Relaxed point defects in Sr4Al6O13 (I-43m)

Each is one defect in a periodic cell, named by the atoms that it adds and removes. Nearby atoms may have rearranged, and its site needn't be the most stable one. Unless it was free, the lattice is the bulk crystal's, which may come from another functional.

One Sr vacancy (Al24O52Sr15, charge -2), relaxed in r2SCAN:
91
Lattice="-9.0639 -9.0639 0 -9.0639 0 -9.0639 0 -9.0639 -9.0639" pbc="T T T"
Sr -10.504 -10.496 -16.723
Sr -12.264 -15.133 -15.134
Sr -15.131 -12.261 -15.131
O -10.392 -10.396 -14.236
O -7.624 -7.627 -14.061
O -13.628 -13.628 -13.627
Al -9.068 -11.334 -13.593
Al -11.329 -9.071 -13.595
Al -6.776 -9.047 -13.6
Al -9.045 -6.779 -13.603
O -7.737 -10.389 -12.972
O -10.384 -7.742 -12.968
Sr -15.133 -15.128 -12.26
O -9.72 -12.254 -12.252
O -12.257 -9.719 -12.258
Sr -12.183 -12.178 -12.174
O -5.841 -8.471 -12.223
O -8.474 -5.837 -12.229
Al -9.072 -13.595 -11.331
Al -13.597 -9.074 -11.333
Al -4.502 -9.07 -11.308
Al -9.066 -4.499 -11.308
Sr -10.503 -16.724 -10.497
Sr -16.729 -10.504 -10.501
Sr -7.584 -10.531 -10.527
Sr -10.53 -7.581 -10.521
O -10.397 -14.237 -10.394
O -7.74 -12.976 -10.387
O -14.24 -10.408 -10.408
O -5.156 -10.409 -10.41
O -12.971 -7.758 -10.372
O -3.877 -7.754 -10.352
O -10.401 -5.152 -10.406
O -7.746 -3.877 -10.356
O -12.258 -12.259 -9.714
O -5.891 -5.894 -9.743
Al -11.33 -13.595 -9.066
Al -13.599 -11.332 -9.072
Al -4.502 -11.309 -9.072
O -9.073 -9.075 -9.075
Al -4.55 -6.794 -9.067
Al -6.792 -4.552 -9.068
Al -11.306 -4.499 -9.072
Al -6.776 -13.602 -9.046
Al -13.596 -6.778 -9.042
O -5.842 -12.223 -8.474
O -12.215 -5.844 -8.477
O -3.249 -5.825 -8.412
O -5.823 -3.253 -8.409
O -12.974 -10.373 -7.755
O -3.879 -10.355 -7.755
O -10.356 -3.873 -7.751
O -10.38 -12.965 -7.742
O -5.192 -7.726 -7.725
O -7.732 -5.193 -7.731
O -7.622 -14.06 -7.624
Sr -10.531 -10.519 -7.582
O -14.049 -7.604 -7.605
Sr -7.635 -7.631 -7.631
Al -9.044 -13.602 -6.777
Al -4.551 -9.07 -6.794
Al -13.597 -9.041 -6.777
Al -9.073 -4.554 -6.794
Sr -3.071 -5.977 -5.969
Sr -5.976 -3.068 -5.967
O -5.894 -9.743 -5.895
O -9.746 -5.899 -5.899
O -8.471 -12.23 -5.834
O -12.214 -8.478 -5.845
O -3.249 -8.418 -5.825
O -0.699 -5.764 -5.764
O -8.415 -3.261 -5.816
O -5.753 -0.696 -5.757
O -10.402 -10.408 -5.151
O -7.731 -7.73 -5.192
Al -6.792 -9.067 -4.552
Al -9.072 -6.795 -4.553
Al -9.065 -11.308 -4.497
Al -11.305 -9.072 -4.5
O -4.53 -4.529 -4.532
O -7.748 -10.353 -3.874
O -10.356 -7.752 -3.873
O -5.819 -8.409 -3.255
O -8.418 -5.819 -3.258
O -0.635 -3.163 -3.162
O -3.173 -0.639 -3.173
Sr -5.975 -5.966 -3.069
Sr -3.067 -3.068 -3.068
O -5.755 -5.761 -0.695
O -3.173 -3.173 -0.641
O -0.365 -0.359 -0.363

One Al vacancy (Al23O52Sr16, charge -3), loosely relaxed in r2SCAN:
91
Lattice="-9.0639 -9.0639 0 -9.0639 0 -9.0639 0 -9.0639 -9.0639" pbc="T T T"
Sr -16.525 -16.375 -16.916
Sr -10.409 -10.467 -16.698
Sr -12.227 -15.143 -15.073
O -10.389 -10.37 -14.272
O -7.823 -7.757 -14.276
O -13.588 -13.67 -13.617
Al -9.107 -11.354 -13.588
Al -11.331 -9.067 -13.598
Al -6.872 -9.065 -13.594
Al -9.111 -6.777 -13.607
O -7.824 -10.371 -12.912
O -10.393 -7.761 -12.925
O -9.903 -12.432 -12.46
O -5.829 -8.322 -12.376
O -12.273 -9.734 -12.292
Sr -15.099 -14.995 -12.215
Sr -12.26 -12.159 -12.187
O -8.477 -5.851 -12.238
Al -9.032 -13.628 -11.492
Al -4.521 -8.957 -11.407
Al -13.556 -9.057 -11.306
Al -9.111 -4.516 -11.291
O -7.519 -12.95 -11.082
Sr -10.437 -16.651 -10.611
O -5.073 -10.353 -10.575
Sr -16.643 -10.463 -10.464
Sr -10.406 -7.659 -10.499
O -10.244 -14.233 -10.351
O -14.198 -10.433 -10.393
O -3.87 -7.643 -10.449
O -10.435 -5.178 -10.355
O -7.749 -3.886 -10.378
Sr -7.466 -10.81 -10.279
O -12.76 -7.942 -10.215
O -12.228 -12.305 -9.709
O -5.844 -5.844 -9.726
Al -11.224 -13.594 -9.062
Al -13.556 -11.371 -9.054
Al -4.57 -11.163 -9.099
Al -4.49 -6.757 -9.08
Al -11.435 -4.532 -9.063
Al -6.795 -4.536 -9.069
O -9.071 -9.076 -8.986
Al -13.631 -6.963 -9.028
O -6.085 -11.567 -8.421
O -12.412 -5.826 -8.429
O -3.169 -5.816 -8.419
O -5.845 -3.226 -8.414
O -3.7 -10.189 -7.909
O -10.246 -12.956 -7.771
O -7.746 -5.184 -7.755
O -10.425 -3.884 -7.779
O -12.942 -10.488 -7.68
Sr -7.573 -7.67 -7.66
O -5.129 -7.696 -7.738
O -14.142 -7.776 -7.557
Sr -10.446 -10.536 -7.53
O -7.519 -14.238 -7.059
Al -4.492 -9.07 -6.821
Al -9.104 -4.546 -6.841
Al -13.591 -9.172 -6.723
Al -9.031 -13.565 -6.635
Sr -6.137 -12.384 -6.284
O -9.724 -5.926 -5.97
O -12.22 -8.505 -5.891
Sr -3.2 -5.968 -5.939
O -8.467 -3.213 -5.892
Sr -6.024 -3.134 -5.927
O -8.516 -12.111 -5.797
O -5.769 -9.749 -5.834
O -3.203 -8.396 -5.842
O -0.84 -5.703 -5.676
O -5.83 -0.744 -5.747
O -7.765 -7.845 -5.272
O -10.427 -10.411 -5.103
Al -9.073 -6.871 -4.644
Al -11.326 -9.064 -4.539
Al -6.722 -9.062 -4.53
O -4.525 -4.452 -4.508
Al -9.07 -11.253 -4.419
O -10.44 -7.707 -3.977
O -7.765 -10.278 -3.788
O -8.527 -6.03 -3.253
O -5.77 -8.375 -3.226
O -3.157 -0.559 -3.186
O -0.662 -3.129 -3.092
Sr -3.164 -2.984 -3.047
Sr -6.141 -5.745 -2.783
O -6.077 -6.549 -0.646
O -3.351 -3.24 -0.627
O -9.072 -9.044 -0.079

One Al vacancy (Al23O52Sr16, charge -2, atomic moments summing to 0.8 μB), loosely relaxed in r2SCAN:
91
Lattice="-9.0639 -9.0639 0 -9.0639 0 -9.0639 0 -9.0639 -9.0639" pbc="T T T"
Sr -16.592 -16.426 -16.881
Sr -10.476 -10.433 -16.636
Sr -15.134 -12.346 -15.292
Sr -12.222 -15.152 -15.018
O -7.792 -7.784 -14.314
O -10.425 -10.435 -14.181
Al -9.073 -6.786 -13.662
O -13.577 -13.631 -13.589
Al -11.33 -9.068 -13.596
Al -6.824 -9.063 -13.594
Al -9.072 -11.344 -13.534
O -10.42 -7.703 -13.016
O -7.801 -10.337 -12.876
O -5.795 -8.283 -12.387
O -9.79 -12.374 -12.31
O -8.476 -5.865 -12.284
Sr -12.192 -12.096 -12.22
O -12.236 -9.645 -12.227
Sr -15.085 -14.949 -12.144
Al -8.988 -13.669 -11.423
Al -4.52 -8.936 -11.382
Al -13.591 -9.006 -11.314
Al -9.121 -4.562 -11.296
O -7.45 -12.994 -10.985
Sr -10.442 -16.709 -10.621
Sr -10.472 -7.695 -10.564
O -5.122 -10.318 -10.545
Sr -16.658 -10.529 -10.42
O -14.199 -10.395 -10.416
O -3.857 -7.642 -10.401
O -7.732 -3.95 -10.415
O -10.203 -14.296 -10.307
Sr -7.529 -10.761 -10.314
O -12.87 -7.8 -10.264
O -10.426 -5.228 -10.328
O -12.234 -12.331 -9.755
O -5.865 -5.885 -9.66
Al -11.215 -13.594 -9.063
Al -13.548 -11.365 -9.102
Al -4.612 -11.232 -9.141
Al -11.441 -4.532 -9.064
Al -6.797 -4.537 -9.067
O -9.085 -9.054 -9.028
Al -13.676 -6.893 -8.986
Al -4.481 -6.762 -9.029
O -6.149 -11.669 -8.461
O -5.864 -3.188 -8.478
O -12.458 -5.775 -8.368
O -3.177 -5.788 -8.37
O -3.81 -10.327 -7.86
O -10.199 -12.895 -7.821
O -10.418 -3.836 -7.807
O -12.931 -10.488 -7.726
O -5.13 -7.73 -7.712
Sr -7.588 -7.605 -7.707
O -7.727 -5.121 -7.713
O -14.19 -7.809 -7.584
Sr -10.453 -10.48 -7.52
O -7.446 -14.196 -7.15
Al -4.528 -9.12 -6.812
Al -9.114 -4.499 -6.835
Al -8.985 -13.524 -6.705
Al -13.589 -9.19 -6.747
O -9.738 -5.885 -5.976
Sr -6.011 -3.179 -5.993
O -12.207 -8.531 -5.921
O -3.174 -8.486 -5.897
Sr -3.131 -6.033 -5.906
O -8.468 -3.193 -5.851
O -8.471 -12.142 -5.76
O -5.798 -9.786 -5.808
O -0.726 -5.76 -5.827
O -5.795 -0.781 -5.736
O -7.8 -7.858 -5.312
O -10.442 -10.441 -5.077
Al -9.077 -6.849 -4.667
Al -11.327 -9.064 -4.539
Al -6.77 -9.062 -4.532
O -4.51 -4.493 -4.537
Al -9.074 -11.276 -4.399
O -10.454 -7.679 -4.002
O -7.798 -10.267 -3.751
O -5.793 -8.341 -3.259
O -8.48 -5.998 -3.292
O -3.145 -0.532 -3.158
O -0.675 -3.169 -3.086
Sr -3.158 -2.973 -3.104
Sr -6.076 -5.78 -2.836
O -3.391 -3.284 -0.691
O -6.147 -6.456 -0.606
O -9.085 -9.069 -0.038

One interstitial O atom (Al24O53Sr16, charge -2), loosely relaxed in r2SCAN:
93
Lattice="-9.0639 -9.0639 0 -9.0639 0 -9.0639 0 -9.0639 -9.0639" pbc="T T T"
Sr -16.914 -16.696 -16.491
Sr -10.497 -10.28 -16.494
Sr -14.977 -12.224 -15.128
Sr -12.11 -15.089 -14.902
O -9.563 -8.567 -14.837
O -10.722 -10.757 -14.077
O -7.374 -7.407 -14.079
Al -11.12 -8.976 -13.783
Al -9.156 -7.008 -13.786
O -13.593 -13.597 -13.597
Al -9.142 -11.304 -13.54
Al -6.825 -8.987 -13.544
O -10.789 -7.342 -13.054
O -7.959 -10.168 -12.865
Sr -15.249 -15.076 -12.277
Sr -12.116 -11.942 -12.276
O -9.662 -12.32 -12.192
O -12.028 -9.493 -12.233
O -5.799 -8.466 -12.204
O -8.638 -6.098 -12.237
Al -13.464 -8.976 -11.396
Al -9.157 -4.668 -11.393
Al -9.065 -13.668 -11.288
Al -4.461 -9.068 -11.288
Sr -10.49 -7.647 -10.721
Sr -10.424 -16.779 -10.637
O -14.111 -10.396 -10.574
O -7.741 -4.024 -10.563
O -7.67 -13.023 -10.462
Sr -7.591 -10.548 -10.484
O -5.109 -10.468 -10.473
Sr -16.605 -10.596 -10.439
O -10.319 -14.352 -10.271
O -3.786 -7.812 -10.268
O -12.915 -7.736 -10.289
O -10.398 -5.222 -10.288
O -12.199 -12.259 -9.736
O -5.872 -5.932 -9.735
Al -13.568 -11.324 -9.198
Al -6.804 -4.562 -9.192
Al -6.76 -13.61 -9.098
Al -4.52 -11.368 -9.101
O -9.054 -9.074 -9.063
Al -11.312 -13.604 -9.029
Al -13.594 -6.793 -8.989
Al -4.527 -6.816 -9.026
Al -11.334 -4.536 -8.986
O -5.928 -3.136 -8.679
O -5.915 -12.214 -8.489
O -12.32 -5.809 -8.253
O -3.299 -5.765 -8.326
O -7.683 -14.204 -7.758
O -10.312 -12.864 -7.783
O -13.088 -10.447 -7.756
O -3.925 -10.442 -7.763
O -14.359 -7.782 -7.754
O -5.262 -7.808 -7.771
O -10.342 -3.771 -7.755
Sr -10.593 -10.456 -7.676
Sr -7.672 -7.537 -7.67
O -7.672 -5.042 -7.745
Al -9.001 -13.529 -6.822
Al -13.719 -9.099 -6.81
Al -4.601 -9.131 -6.819
Al -9.029 -4.415 -6.808
Sr -5.938 -3.135 -6.17
O -12.333 -8.505 -5.914
O -3.271 -8.513 -5.93
O -9.627 -5.809 -5.929
O -0.562 -5.797 -5.937
O -8.34 -12.236 -5.833
O -5.895 -9.797 -5.834
Sr -2.993 -6.083 -5.826
O -8.371 -3.145 -5.786
O -5.928 -0.7 -5.793
O -10.373 -10.393 -5.214
O -7.736 -7.759 -5.211
Al -11.342 -9.08 -4.595
Al -9.05 -6.788 -4.6
O -4.58 -4.482 -4.558
Al -9.06 -11.337 -4.516
Al -6.792 -9.074 -4.517
O -10.472 -7.657 -4.067
O -7.818 -10.313 -3.792
O -5.752 -8.365 -3.287
O -0.701 -3.312 -3.282
O -8.463 -5.946 -3.19
O -3.106 -0.6 -3.175
Sr -5.99 -5.928 -3.087
Sr -3.139 -3.076 -3.079
O -5.754 -5.803 -0.681
O -3.258 -3.309 -0.675
O -9.03 -9.097 -0.105

One interstitial O atom (Al24O53Sr16, charge -1, atomic moments summing to 0.8 μB), loosely relaxed in r2SCAN:
93
Lattice="-9.0639 -9.0639 0 -9.0639 0 -9.0639 0 -9.0639 -9.0639" pbc="T T T"
Sr -16.839 -16.677 -16.618
Sr -10.516 -10.356 -16.619
Sr -15.009 -12.196 -15.111
O -9.686 -8.443 -15.098
Sr -12.098 -15.1 -14.921
O -10.577 -10.638 -14.119
O -7.496 -7.555 -14.121
Al -11.214 -9.008 -13.733
Al -9.125 -6.913 -13.739
O -13.594 -13.596 -13.626
Al -9.094 -11.355 -13.529
Al -6.775 -9.037 -13.533
O -10.621 -7.507 -12.983
O -7.922 -10.208 -12.879
Sr -15.202 -15.05 -12.264
Sr -12.143 -11.99 -12.259
O -12.151 -9.558 -12.29
O -8.571 -5.964 -12.306
O -9.695 -12.343 -12.207
O -5.777 -8.436 -12.219
Al -13.521 -8.993 -11.384
Al -9.14 -4.608 -11.385
Al -9.081 -13.676 -11.278
Al -4.452 -9.051 -11.279
Sr -10.426 -16.776 -10.641
Sr -10.491 -7.647 -10.616
O -7.683 -13.025 -10.458
Sr -16.603 -10.599 -10.453
Sr -7.585 -10.552 -10.46
O -5.105 -10.455 -10.468
O -14.14 -10.406 -10.549
O -7.73 -3.995 -10.541
O -10.324 -14.359 -10.251
O -12.92 -7.751 -10.307
O -3.778 -7.806 -10.25
O -10.382 -5.217 -10.308
O -12.212 -12.273 -9.762
O -5.856 -5.917 -9.763
Al -13.569 -11.337 -9.189
Al -6.791 -4.561 -9.185
Al -6.773 -13.601 -9.085
Al -4.527 -11.355 -9.088
O -9.05 -9.073 -9.071
Al -11.327 -13.601 -9.026
Al -13.586 -6.808 -8.997
Al -4.529 -6.801 -9.024
Al -11.32 -4.547 -8.996
O -5.916 -3.148 -8.642
O -5.926 -12.201 -8.484
O -12.289 -5.842 -8.288
O -3.322 -5.743 -8.299
O -10.337 -12.862 -7.773
O -13.056 -10.452 -7.767
O -5.264 -7.786 -7.764
O -7.667 -5.072 -7.757
O -10.333 -3.794 -7.75
O -7.701 -14.199 -7.742
Sr -10.578 -10.448 -7.653
O -3.928 -10.424 -7.748
O -14.338 -7.793 -7.75
Sr -7.68 -7.551 -7.646
Al -9.031 -13.529 -6.817
Al -13.687 -9.117 -6.814
Al -4.602 -9.102 -6.815
Al -9.013 -4.448 -6.814
Sr -5.921 -3.154 -6.159
O -12.312 -8.503 -5.925
O -3.267 -8.465 -5.915
O -9.628 -5.832 -5.941
O -0.611 -5.803 -5.928
O -8.369 -12.251 -5.819
O -5.883 -9.771 -5.823
Sr -3.036 -6.039 -5.85
O -8.348 -3.197 -5.775
O -5.879 -0.724 -5.783
O -10.373 -10.38 -5.205
O -7.746 -7.759 -5.202
Al -11.341 -9.069 -4.589
Al -9.06 -6.789 -4.594
Al -9.069 -11.325 -4.508
Al -6.802 -9.065 -4.51
O -4.559 -4.505 -4.536
O -10.489 -7.639 -4.06
O -7.804 -10.326 -3.804
O -5.802 -8.352 -3.253
O -8.479 -5.95 -3.179
O -0.716 -3.255 -3.243
O -3.1 -0.585 -3.164
Sr -6.019 -5.916 -3.065
Sr -3.151 -3.047 -3.058
O -5.777 -5.819 -0.642
O -3.243 -3.288 -0.636
O -9.02 -9.108 -0.124

One interstitial Sr atom (Al24O52Sr17, charge +2), relaxed in r2SCAN:
93
Lattice="-9.0639 -9.0639 0 -9.0639 0 -9.0639 0 -9.0639 -9.0639" pbc="T T T"
Sr -10.545 -10.624 -16.864
Sr -16.664 -16.831 -16.67
Sr -12.264 -15.086 -15.122
Sr -15 -12.021 -15.004
O -10.308 -10.388 -14.406
O -7.79 -7.72 -14.21
Al -9.018 -11.373 -13.722
O -13.631 -13.606 -13.63
Al -11.282 -9.208 -13.579
Al -6.833 -9.057 -13.626
Al -9.132 -6.858 -13.542
O -7.639 -10.502 -13.093
O -10.355 -7.905 -12.771
Sr -15.13 -15.075 -12.263
O -9.656 -12.137 -12.292
O -12.326 -9.878 -12.328
O -5.943 -8.46 -12.255
O -8.533 -5.92 -12.195
Sr -12.112 -12.331 -12.121
Al -9.119 -13.501 -11.365
Al -4.586 -9.137 -11.38
Al -9.149 -4.528 -11.356
Al -13.578 -9.207 -11.284
O -10.712 -5.127 -10.713
Sr -7.635 -10.583 -10.607
Sr -10.493 -16.523 -10.499
O -10.517 -14.016 -10.522
O -7.668 -13.066 -10.485
Sr -16.862 -10.631 -10.539
O -3.852 -7.862 -10.456
O -12.768 -7.904 -10.354
O -14.404 -10.392 -10.317
O -5.214 -10.416 -10.349
O -7.903 -4.005 -10.265
Sr -10.192 -7.613 -10.198
O -5.87 -5.931 -9.834
O -12.29 -12.142 -9.667
Al -4.521 -6.844 -9.218
Al -6.771 -13.686 -9.084
Al -11.36 -13.5 -9.122
Al -13.535 -6.856 -9.129
Al -6.846 -4.698 -9.053
Al -11.353 -4.525 -9.15
Al -13.719 -11.378 -9.028
Al -4.566 -11.306 -8.99
O -8.965 -9.18 -8.966
O -3.161 -5.877 -8.72
O -12.189 -5.916 -8.527
O -5.832 -12.37 -8.388
O -5.881 -3.389 -8.38
O -10.249 -3.993 -7.919
O -7.838 -14.361 -7.841
O -14.202 -7.712 -7.783
O -7.763 -5.46 -7.766
O -10.477 -13.057 -7.674
O -4.98 -7.6 -7.705
Sr -10.609 -10.574 -7.631
O -13.096 -10.505 -7.647
O -3.941 -10.361 -7.629
Sr -7.446 -7.852 -7.452
Al -9.047 -4.69 -6.851
Al -9.081 -13.683 -6.774
Al -13.623 -9.06 -6.838
Al -4.466 -8.957 -6.725
Sr -3.157 -5.865 -6.406
O -12.243 -8.473 -5.956
Sr -5.954 -2.973 -5.961
O -5.971 -0.526 -5.973
O -5.922 -9.499 -5.922
O -9.833 -5.92 -5.873
O -8.37 -3.385 -5.882
O -8.382 -12.375 -5.824
O -0.771 -5.877 -5.752
O -3.239 -8.278 -5.634
O -10.339 -10.414 -5.213
O -7.703 -7.599 -4.986
Al -8.984 -11.307 -4.563
Al -11.374 -9.138 -4.59
Al -6.724 -8.954 -4.466
Al -9.215 -6.838 -4.528
O -4.411 -4.74 -4.416
O -7.624 -10.358 -3.935
O -10.464 -7.849 -3.864
O -3.399 -0.76 -3.404
Sr -3.316 -6.589 -3.314
O -5.629 -8.271 -3.242
O -8.715 -5.876 -3.165
Sr -6.402 -5.856 -3.158
O -0.54 -3.076 -3.145
Sr -3.019 -3.043 -3.02
O -5.747 -5.879 -0.771
O -3.148 -3.076 -0.543
O -0.044 -0.019 -0.045

O in place of one Sr atom (Al24O53Sr15, charge -2), relaxed in r2SCAN:
92
Lattice="-9.0639 -9.0639 0 -9.0639 0 -9.0639 0 -9.0639 -9.0639" pbc="T T T"
O -18.104 -18.098 -18.094
Sr -10.503 -10.49 -16.697
Sr -12.241 -15.107 -15.107
Sr -15.098 -12.235 -15.107
O -10.393 -10.4 -14.225
O -7.588 -7.59 -14.053
O -13.6 -13.598 -13.591
Al -9.048 -11.311 -13.581
Al -11.306 -9.057 -13.58
Al -6.756 -9.017 -13.585
Al -9.016 -6.761 -13.58
O -7.731 -10.35 -12.964
O -10.344 -7.743 -12.955
Sr -15.11 -15.114 -12.243
O -9.686 -12.227 -12.233
O -12.233 -9.698 -12.241
O -5.838 -8.451 -12.193
O -8.451 -5.847 -12.183
Sr -12.143 -12.153 -12.15
Al -9.046 -13.57 -11.312
Al -13.567 -9.052 -11.31
Al -4.491 -9.054 -11.292
Al -9.044 -4.489 -11.292
Sr -10.485 -16.675 -10.474
Sr -16.687 -10.48 -10.479
Sr -7.582 -10.502 -10.514
Sr -10.494 -7.565 -10.508
O -10.391 -14.205 -10.397
O -7.72 -12.954 -10.362
O -14.211 -10.397 -10.398
O -5.144 -10.387 -10.383
O -10.38 -5.128 -10.381
O -12.941 -7.74 -10.347
O -3.853 -7.736 -10.34
O -7.723 -3.848 -10.344
O -12.23 -12.232 -9.693
O -5.863 -5.866 -9.73
Al -11.305 -13.572 -9.051
Al -13.571 -11.309 -9.052
Al -4.529 -6.773 -9.054
Al -6.771 -4.531 -9.054
Al -6.756 -13.587 -9.023
Al -4.495 -11.294 -9.048
O -9.049 -9.046 -9.044
Al -13.571 -6.759 -9.021
Al -11.289 -4.486 -9.045
O -5.836 -12.202 -8.444
O -12.182 -5.84 -8.45
O -3.222 -5.807 -8.404
O -5.8 -3.23 -8.397
O -10.355 -12.951 -7.727
O -12.953 -10.351 -7.734
O -3.864 -10.338 -7.73
O -5.17 -7.703 -7.709
O -7.715 -5.173 -7.721
O -10.34 -3.853 -7.724
O -7.607 -14.061 -7.611
Sr -10.507 -10.504 -7.572
O -14.035 -7.588 -7.591
Sr -7.608 -7.609 -7.604
Al -9.018 -13.582 -6.759
Al -13.575 -9.018 -6.759
Al -4.532 -9.044 -6.774
Al -9.046 -4.532 -6.774
Sr -3.05 -5.948 -5.953
O -5.871 -9.717 -5.87
O -9.72 -5.874 -5.874
Sr -5.944 -3.048 -5.948
O -8.438 -12.195 -5.841
O -12.184 -8.45 -5.841
O -3.225 -8.397 -5.808
O -8.386 -3.241 -5.797
O -0.677 -5.723 -5.72
O -5.722 -0.674 -5.729
O -7.717 -7.717 -5.164
O -10.364 -10.37 -5.139
Al -9.038 -11.292 -4.493
Al -11.288 -9.048 -4.489
Al -6.771 -9.049 -4.526
Al -9.053 -6.773 -4.528
O -4.499 -4.501 -4.501
O -7.716 -10.347 -3.849
O -10.349 -7.72 -3.849
O -5.799 -8.394 -3.226
O -8.396 -5.798 -3.234
O -0.608 -3.194 -3.197
O -3.189 -0.619 -3.191
Sr -5.952 -5.945 -3.055
Sr -3.026 -3.041 -3.028
O -0.858 -0.856 -0.858
O -5.717 -5.729 -0.681
O -3.188 -3.185 -0.609

O in place of one Sr atom (Al24O53Sr15, charge -4), loosely relaxed in r2SCAN:
92
Lattice="-9.0639 -9.0639 0 -9.0639 0 -9.0639 0 -9.0639 -9.0639" pbc="T T T"
Sr -10.461 -10.449 -16.563
Sr -12.301 -15.086 -15.156
Sr -15.073 -12.3 -15.166
O -10.854 -10.847 -14.138
O -7.403 -7.406 -14.084
O -13.639 -13.636 -13.612
Al -9.1 -11.07 -13.59
Al -11.092 -9.093 -13.593
Al -6.926 -9.053 -13.64
Al -9.066 -6.959 -13.643
O -9.189 -9.164 -13.446
O -7.336 -10.766 -13.12
O -10.797 -7.329 -13.117
Sr -15.198 -15.184 -12.282
Sr -12.05 -12.04 -12.317
O -9.554 -12.028 -12.122
O -12.054 -9.553 -12.135
O -6.054 -8.541 -12.135
O -8.561 -6.077 -12.136
Al -8.993 -13.496 -11.358
Al -4.617 -9.065 -11.321
Al -13.509 -8.991 -11.35
Al -9.069 -4.633 -11.322
Sr -7.636 -10.506 -10.733
Sr -10.504 -7.643 -10.734
Sr -10.546 -16.717 -10.468
O -10.328 -14.198 -10.454
Sr -16.729 -10.567 -10.467
O -14.21 -10.343 -10.47
O -7.66 -12.952 -10.38
O -5.213 -10.398 -10.389
O -3.958 -7.727 -10.398
O -10.403 -5.218 -10.385
O -7.717 -3.984 -10.411
O -12.941 -7.689 -10.342
O -12.265 -12.266 -9.742
O -5.923 -5.931 -9.585
Al -4.455 -11.339 -9.153
Al -11.278 -13.572 -9.111
Al -6.723 -13.609 -9.059
Al -13.578 -11.28 -9.122
O -9.029 -9.039 -9.064
Al -11.337 -4.45 -9.15
Al -4.509 -6.796 -9.029
Al -13.6 -6.724 -9.043
Al -6.791 -4.516 -9.032
O -5.669 -12.347 -8.464
O -3.142 -5.858 -8.469
O -12.347 -5.656 -8.451
O -5.862 -3.142 -8.475
O -3.825 -10.386 -7.851
O -10.374 -3.809 -7.86
O -10.314 -12.927 -7.795
O -12.936 -10.305 -7.816
O -5.081 -7.74 -7.661
Sr -7.546 -7.539 -7.732
O -7.736 -5.075 -7.661
O -7.558 -14.003 -7.621
Sr -10.484 -10.469 -7.582
O -13.99 -7.536 -7.588
Al -8.998 -13.585 -6.797
Al -4.424 -9.137 -6.804
Al -13.569 -8.996 -6.801
Al -9.135 -4.417 -6.806
O -2.993 -8.59 -5.976
O -8.592 -2.991 -5.963
O -8.446 -12.174 -5.865
O -5.776 -9.77 -5.861
O -12.137 -8.466 -5.892
Sr -2.967 -6.116 -5.879
O -9.773 -5.779 -5.879
Sr -6.117 -2.964 -5.876
O -0.576 -5.796 -5.823
O -5.768 -0.574 -5.813
O -7.72 -7.718 -5.251
O -10.436 -10.45 -5.061
Al -6.737 -9.035 -4.583
Al -9.044 -6.735 -4.595
O -4.487 -4.484 -4.574
Al -9.022 -11.305 -4.489
Al -11.293 -9.033 -4.496
O -7.737 -10.289 -3.868
O -10.295 -7.735 -3.876
O -8.368 -5.693 -3.358
O -5.705 -8.347 -3.342
O -0.543 -3.259 -3.2
Sr -3.003 -3.004 -3.242
O -3.261 -0.548 -3.218
Sr -5.922 -5.896 -3.115
O -3.162 -3.161 -0.853
O -5.831 -5.842 -0.736
O -0.357 -0.357 -0.363

O in place of one Al atom (Al23O53Sr16, charge +1), loosely relaxed in r2SCAN:
92
Lattice="-9.0639 -9.0639 0 -9.0639 0 -9.0639 0 -9.0639 -9.0639" pbc="T T T"
Sr -16.704 -16.647 -16.844
Sr -10.553 -10.472 -16.544
Sr -14.924 -12.152 -15.08
Sr -12.178 -15.135 -14.954
O -7.711 -7.836 -14.373
O -10.429 -10.532 -14.024
Al -8.971 -6.795 -13.774
O -13.53 -13.544 -13.55
Al -11.288 -9.069 -13.618
Al -6.738 -9.072 -13.582
Al -8.99 -11.343 -13.424
O -10.433 -7.6 -13.23
O -7.755 -10.281 -12.802
O -5.746 -8.271 -12.367
O -8.458 -5.916 -12.355
Sr -12.078 -12.012 -12.208
O -12.139 -9.515 -12.168
Sr -15.049 -14.925 -12.068
O -9.509 -12.27 -11.995
Al -4.511 -8.977 -11.351
Al -9.122 -4.624 -11.359
Al -13.569 -8.987 -11.307
Al -9.098 -13.763 -11.218
Sr -10.504 -7.672 -10.699
Sr -10.533 -16.872 -10.561
O -14.197 -10.383 -10.484
O -5.187 -10.351 -10.506
O -7.745 -4.021 -10.466
Sr -16.659 -10.62 -10.415
Sr -7.65 -10.529 -10.342
O -12.95 -7.698 -10.29
O -3.883 -7.719 -10.299
O -10.43 -5.236 -10.346
O -10.346 -14.411 -10.228
O -7.686 -13.095 -10.191
O -12.333 -12.369 -9.816
O -5.916 -5.919 -9.599
Al -13.601 -11.352 -9.156
Al -4.63 -11.318 -9.165
O -6.923 -13.598 -9.078
O -9.097 -8.969 -9.093
Al -11.419 -4.539 -9.053
Al -6.839 -4.54 -9.07
Al -11.369 -13.604 -9.035
Al -4.539 -6.795 -8.968
O -9.098 -0.088 -9.019
Al -13.677 -6.845 -8.946
O -5.948 -3.132 -8.559
O -6.186 -11.831 -8.427
O -3.283 -5.778 -8.271
O -12.49 -5.728 -8.311
O -7.724 -14.096 -8.018
O -10.368 -12.784 -7.826
O -3.978 -10.51 -7.757
O -12.982 -10.443 -7.802
O -10.408 -3.841 -7.775
O -5.185 -7.786 -7.675
Sr -7.625 -7.519 -7.653
O -7.723 -5.062 -7.663
Sr -10.566 -10.314 -7.577
O -14.253 -7.797 -7.596
Al -9.066 -13.412 -6.894
Al -13.592 -9.177 -6.753
Al -4.549 -9.146 -6.802
Al -9.101 -4.459 -6.766
O -0.39 -5.858 -6.142
Sr -5.965 -3.227 -6.082
O -3.095 -8.609 -5.991
O -8.315 -12.26 -5.851
O -12.165 -8.557 -5.937
Sr -2.981 -6.101 -5.878
O -9.717 -5.815 -5.853
O -5.787 -9.77 -5.749
O -8.427 -3.202 -5.733
O -5.742 -0.826 -5.716
O -7.729 -7.752 -5.199
O -10.347 -10.431 -5.134
Al -9.034 -6.779 -4.559
O -4.473 -4.584 -4.558
Al -9.01 -11.353 -4.498
Al -11.268 -9.077 -4.531
Al -6.784 -9.061 -4.497
O -10.389 -7.689 -3.944
O -7.748 -10.357 -3.795
O -5.77 -8.35 -3.258
O -0.664 -3.296 -3.253
O -8.383 -5.869 -3.198
Sr -5.931 -5.968 -3.057
Sr -3.107 -3.022 -3.149
O -3.103 -0.545 -3.131
O -6.156 -6.358 -0.651
O -3.4 -3.322 -0.722
